Relaxed surfaces of MnGe (P213)

Miller indices refer to the conventional cell with roughly a = 4.8 Å. A slab's termination, or an adsorbate's site, needn't be the most stable one. Unless it was free, the lattice is the bulk crystal's, which may come from another functional.

A (110) slab (16 Ge and 16 Mn atoms), relaxed in RPBE:
32
Lattice="4.8084 0 0 0 6.8197 0 0 0 27.585" pbc="T T F"
Ge 3.089 5.687 7.036
Ge 4.212 1.238 7.638
Mn 0.67 5.893 7.896
Mn 1.825 1.593 8.488
Mn 4.066 3.53 8.657
Ge 1.627 4.007 9.308
Mn 3.077 6.076 9.562
Ge 0.73 0.039 10.186
Ge 3.174 1.724 10.564
Mn 0.691 2.52 11.222
Ge 4.068 4.485 11.227
Mn 1.751 5.132 11.967
Mn 4.159 6.794 12.2
Ge 1.656 0.632 12.924
Mn 3.063 2.618 12.892
Ge 0.745 3.412 13.579
Ge 3.149 5.109 14.008
Ge 4.06 1.07 14.663
Mn 0.659 5.903 14.695
Mn 1.755 1.728 15.387
Mn 4.156 3.39 15.621
Ge 1.665 4.037 16.36
Mn 3.096 6.002 16.365
Ge 0.77 6.798 17.023
Ge 3.135 1.663 17.402
Mn 0.674 2.446 18.025
Ge 4.032 4.515 18.279
Mn 1.662 4.992 18.93
Mn 4.23 0.109 19.099
Mn 3.075 2.629 19.691
Ge 1.808 0.464 19.949
Ge 0.686 2.834 20.551

A (110) slab with C added as an adsorbate (1 C, 32 Ge and 32 Mn atoms, net moment 1.7 μB), relaxed in RPBE with the first 32 atoms held:
65
Lattice="4.8084 6.8197 0 -4.8084 6.8197 0 0 0 27.585" pbc="T T F"
Ge -1.719 5.687 5.786
Ge 3.089 5.687 5.786
Ge -0.597 1.238 6.388
Ge -0.597 8.058 6.388
Mn -4.138 5.893 6.646
Mn 0.67 5.893 6.646
Mn -2.983 8.413 7.238
Mn 1.825 8.413 7.238
Mn -0.742 3.53 7.407
Mn -0.742 10.35 7.407
Ge 1.627 4.007 8.058
Ge 1.627 10.827 8.058
Mn -1.731 6.076 8.312
Mn 3.077 6.076 8.312
Ge -4.078 6.859 8.936
Ge 0.73 6.859 8.936
Ge -1.634 8.544 9.314
Ge 3.174 8.544 9.314
Mn 0.691 2.52 9.972
Ge -0.74 4.485 9.977
Mn 0.691 9.339 9.972
Ge -0.74 11.305 9.977
Mn -3.057 5.132 10.717
Mn 1.751 5.132 10.717
Mn -0.65 6.794 10.95
Mn 4.159 6.794 10.95
Mn -1.745 2.618 11.642
Mn -1.745 9.438 11.642
Ge -3.152 7.452 11.674
Ge 1.656 7.452 11.674
Ge 0.745 3.412 12.329
Ge 0.745 10.232 12.329
Ge -1.657 5.108 12.756
Ge 3.15 5.106 12.759
Ge -0.742 1.072 13.411
Mn 0.655 5.9 13.436
Ge -0.743 7.897 13.411
Mn -4.144 5.909 13.452
Mn 1.767 8.551 14.135
Mn -3.059 8.54 14.153
Mn -0.637 3.393 14.382
Mn -0.644 10.218 14.367
Ge 1.656 4.032 15.126
Mn -1.716 6.019 15.103
Mn 3.099 6 15.109
Ge 1.678 10.862 15.099
Ge -4.03 6.804 15.796
Ge 0.791 6.8 15.75
Ge 3.186 8.481 16.143
Ge -1.663 8.495 16.151
Mn 0.69 9.264 16.735
Mn 0.687 2.524 16.969
Ge -0.798 4.537 17.015
Ge -0.774 11.301 17.009
Mn 1.684 5.052 17.613
Mn -3.177 4.958 17.666
Mn -0.543 6.939 17.801
Mn 4.224 6.896 17.843
Mn -1.823 9.399 18.447
Mn 2.949 9.449 18.411
C 1.371 3.518 18.607
Ge 1.802 7.259 18.692
Ge -2.934 7.162 18.752
Ge 0.593 9.616 19.281
Ge 0.341 2.19 19.713

A (110) slab with O added as an adsorbate (32 Ge, 32 Mn and 1 O atoms, net moment 0.2 μB), relaxed in RPBE with the first 32 atoms held:
65
Lattice="4.8084 6.8197 0 -4.8084 6.8197 0 0 0 27.585" pbc="T T F"
Ge -1.719 5.687 5.786
Ge 3.089 5.687 5.786
Ge -0.597 1.238 6.388
Ge -0.597 8.058 6.388
Mn -4.138 5.893 6.646
Mn 0.67 5.893 6.646
Mn -2.983 8.413 7.238
Mn 1.825 8.413 7.238
Mn -0.742 3.53 7.407
Mn -0.742 10.35 7.407
Ge 1.627 4.007 8.058
Ge 1.627 10.827 8.058
Mn -1.731 6.076 8.312
Mn 3.077 6.076 8.312
Ge -4.078 6.859 8.936
Ge 0.73 6.859 8.936
Ge -1.634 8.544 9.314
Ge 3.174 8.544 9.314
Mn 0.691 2.52 9.972
Ge -0.74 4.485 9.977
Mn 0.691 9.339 9.972
Ge -0.74 11.305 9.977
Mn -3.057 5.132 10.717
Mn 1.751 5.132 10.717
Mn -0.65 6.794 10.95
Mn 4.159 6.794 10.95
Mn -1.745 2.618 11.642
Mn -1.745 9.438 11.642
Ge -3.152 7.452 11.674
Ge 1.656 7.452 11.674
Ge 0.745 3.412 12.329
Ge 0.745 10.232 12.329
Ge -1.658 5.11 12.758
Ge 3.146 5.105 12.758
Ge -0.744 1.069 13.414
Mn -4.145 5.902 13.441
Mn 0.658 5.904 13.444
Ge -0.755 7.889 13.412
Mn 1.746 8.541 14.123
Mn -3.055 8.552 14.157
Mn -0.64 3.393 14.375
Mn -0.648 10.216 14.366
Ge 1.65 4.038 15.131
Mn -1.708 5.998 15.117
Mn 3.079 6.002 15.106
Ge 1.681 10.848 15.11
Ge -4.023 6.786 15.774
Ge 0.77 6.795 15.772
Ge -1.653 8.489 16.148
Ge 3.117 8.465 16.128
Mn 0.653 2.424 16.845
Mn 0.67 9.266 16.759
Ge -0.746 11.338 16.94
Ge -0.753 4.561 17.051
Mn -3.141 5.006 17.682
Mn 1.713 5.076 17.723
Mn 4.213 6.918 17.815
Mn -0.555 6.983 17.838
Mn -1.768 2.676 18.349
Mn -1.728 9.488 18.469
Ge 1.814 7.369 18.71
Ge -2.975 7.273 18.776
O 1.782 3.83 19.233
Ge 0.709 9.73 19.284
Ge 0.416 2.452 19.64

A (110) slab (32 Ge and 32 Mn atoms), relaxed in RPBE with the first 32 atoms held:
64
Lattice="4.8084 6.8197 0 -4.8084 6.8197 0 0 0 27.585" pbc="T T F"
Ge -1.719 5.687 5.786
Ge 3.089 5.687 5.786
Ge -0.597 1.238 6.388
Ge -0.597 8.058 6.388
Mn -4.138 5.893 6.646
Mn 0.67 5.893 6.646
Mn -2.983 8.413 7.238
Mn 1.825 8.413 7.238
Mn -0.742 3.53 7.407
Mn -0.742 10.35 7.407
Ge 1.627 4.007 8.058
Ge 1.627 10.827 8.058
Mn -1.731 6.076 8.312
Mn 3.077 6.076 8.312
Ge -4.078 6.859 8.936
Ge 0.73 6.859 8.936
Ge -1.634 8.544 9.314
Ge 3.174 8.544 9.314
Mn 0.691 2.52 9.972
Ge -0.74 4.485 9.977
Mn 0.691 9.339 9.972
Ge -0.74 11.305 9.977
Mn -3.057 5.132 10.717
Mn 1.751 5.132 10.717
Mn -0.65 6.794 10.95
Mn 4.159 6.794 10.95
Mn -1.745 2.618 11.642
Mn -1.745 9.438 11.642
Ge -3.152 7.452 11.674
Ge 1.656 7.452 11.674
Ge 0.745 3.412 12.329
Ge 0.745 10.232 12.329
Ge -1.662 5.11 12.757
Ge 3.147 5.11 12.758
Ge -0.751 1.07 13.415
Mn -4.154 5.904 13.444
Mn 0.655 5.904 13.443
Ge -0.75 7.889 13.413
Mn -3.055 8.548 14.135
Mn 1.754 8.55 14.138
Mn -0.657 3.391 14.369
Mn -0.656 10.209 14.369
Ge 1.66 4.039 15.106
Mn -1.718 6.004 15.112
Mn 3.092 6.005 15.112
Ge 1.66 10.859 15.106
Ge -4.043 6.801 15.772
Ge 0.766 6.797 15.77
Ge -1.68 8.485 16.151
Ge 3.131 8.483 16.153
Mn 0.672 2.449 16.769
Mn 0.671 9.265 16.769
Ge -0.783 4.513 17.029
Ge -0.782 11.333 17.025
Mn -3.15 4.994 17.681
Mn 1.655 4.991 17.682
Mn -0.586 6.932 17.84
Mn 4.224 6.927 17.848
Mn -1.742 2.63 18.441
Mn -1.736 9.45 18.442
Ge -3.009 7.288 18.698
Ge 1.799 7.287 18.695
Ge 0.68 2.844 19.299
Ge 0.682 9.656 19.299
